Relaxed structures from a DFT study of S substituting for Si at the coincidence interface of tetragonal MoSi2(110) with N-terminated TiN(111)

They can include metastable forms and reference structures, such as a clean host or a free molecule. Learned potentials proposed many of the starting structures, and made any amorphous part.

A slab (Mo26N36SSi51Ti27, net moment 0.8 μB), relaxed in r2SCAN with the first 30 atoms held:
141
Lattice="9.0347 0 0 4.4959 7.8367 0 0 0 35.65" pbc="T T F"
Ti 1.481 0.875 12.351
Ti 4.508 0.895 12.445
Ti 7.517 0.874 12.396
Ti 2.994 3.488 12.399
Ti 5.972 3.499 12.375
Ti 9.009 3.476 12.351
Ti 4.486 6.066 12.375
Ti 10.533 6.091 12.445
Ti 7.482 6.087 12.453
N 2.892 0.066 13.424
N 4.514 2.606 13.414
N 9.011 5.101 13.424
N 6.029 5.245 13.409
N 12.02 5.245 13.414
N 6.098 0.053 13.511
N 10.524 2.616 13.512
N 0.005 0.003 13.567
N 7.52 2.629 13.567
Mo 9.047 1.76 15.047
Si 2.433 0.372 15.161
Si 6.674 0.386 15.235
Si 2.192 3.023 15.203
Si 6.799 3.035 15.232
Si 9.047 4.551 15.161
Si 4.495 7.013 15.232
Mo 4.515 1.828 15.449
Mo 11.346 5.633 15.449
Mo 6.718 5.645 15.455
Si 4.536 4.381 15.595
Si 8.975 6.952 15.67
N 2.998 0.002 6.501
N 6.01 0.002 6.505
N 9.02 0.001 6.502
N 4.497 2.613 6.504
N 7.507 2.613 6.502
N 10.519 2.614 6.5
N 5.995 5.226 6.502
N 9.007 5.226 6.501
N 12.018 5.227 6.504
Ti 2.992 1.741 7.242
Ti 6 1.741 7.247
Ti 9.014 1.741 7.234
Ti 4.49 4.354 7.248
Ti 7.501 4.354 7.242
Ti 10.512 4.355 7.242
Ti 5.989 6.966 7.242
Ti 9 6.966 7.247
Ti 12.01 6.965 7.247
N 1.497 0.873 8.787
N 4.506 0.868 8.789
N 7.514 0.873 8.792
N 2.989 3.485 8.783
N 6.004 3.486 8.78
N 9.016 3.491 8.787
N 4.491 6.099 8.78
N 7.511 6.104 8.783
N 10.509 6.103 8.789
Ti 3.012 0.008 9.899
Ti 6.017 0.006 9.92
Ti 9.022 0 9.893
Ti 4.508 2.617 9.91
Ti 7.507 2.615 9.893
Ti 10.534 2.622 9.878
Ti 6.01 5.234 9.899
Ti 9.019 5.235 9.899
Ti 12.027 5.234 9.91
N 2.994 1.747 11.124
N 6.013 1.745 11.139
N 9.014 1.742 11.129
N 7.511 4.358 11.121
N 10.519 4.354 11.124
N 5.997 6.973 11.121
N 12.019 6.974 11.139
N 4.494 4.356 11.151
N 9.01 6.972 11.155
Si 10.124 2.385 17.497
Si 3.378 1.129 17.613
Si 7.934 1.116 17.554
Si 5.641 2.396 17.615
Mo 7.899 3.697 17.594
Si 10.173 4.994 17.613
Si 12.399 6.328 17.615
Mo 5.617 7.638 17.594
Mo 3.365 3.702 17.669
Si 5.654 5.029 17.668
Si 7.86 6.306 17.707
Mo 10.164 7.641 17.662
Si 2.24 0.445 19.865
Si 6.773 0.444 19.89
Mo 4.517 1.745 19.893
Mo 9.033 1.752 19.875
Si 2.257 3.061 19.882
Si 6.79 3.063 19.857
Si 4.483 4.35 19.886
Si 9.012 4.347 19.867
Mo 6.759 5.669 19.9
Mo 11.274 5.675 19.891
Si 4.515 6.992 19.857
Si 9.034 6.987 19.894
Si 3.395 1.106 22.141
Si 7.92 1.109 22.121
Si 5.63 2.401 22.14
Si 10.15 2.397 22.143
Mo 3.38 3.712 22.149
Mo 7.901 3.703 22.145
Si 10.161 5.022 22.137
Si 12.396 6.314 22.13
Mo 5.625 7.636 22.147
Mo 10.142 7.628 22.148
Si 5.645 5.022 22.168
Si 7.872 6.315 22.165
Si 2.268 0.429 24.43
Si 6.754 0.437 24.36
Mo 8.995 1.742 24.447
Mo 4.502 1.767 24.393
Si 2.276 3.076 24.416
Si 6.755 3.074 24.402
Si 8.991 4.353 24.397
Mo 6.769 5.667 24.428
Mo 11.284 5.652 24.393
Si 4.523 6.971 24.367
Si 9.038 6.991 24.421
Si 4.505 4.365 24.464
Si 10.274 2.34 26.543
Mo 10.242 7.668 26.55
Mo 7.93 3.674 26.615
Si 10.067 5.145 26.561
Si 12.511 6.271 26.585
Mo 5.623 7.621 26.559
Si 3.572 1.058 26.706
Si 5.587 2.481 26.664
Mo 3.358 3.754 26.726
S 7.989 1.112 26.788
Si 7.92 6.411 26.793
Si 5.689 5.026 26.889
Mo 9.902 3.713 28.553
Si 11.255 5.82 28.593
Mo 2.287 1.631 28.674
Si 7.704 4.948 28.832
Si 6.476 6.876 28.819
Si 3.364 3.803 29.274
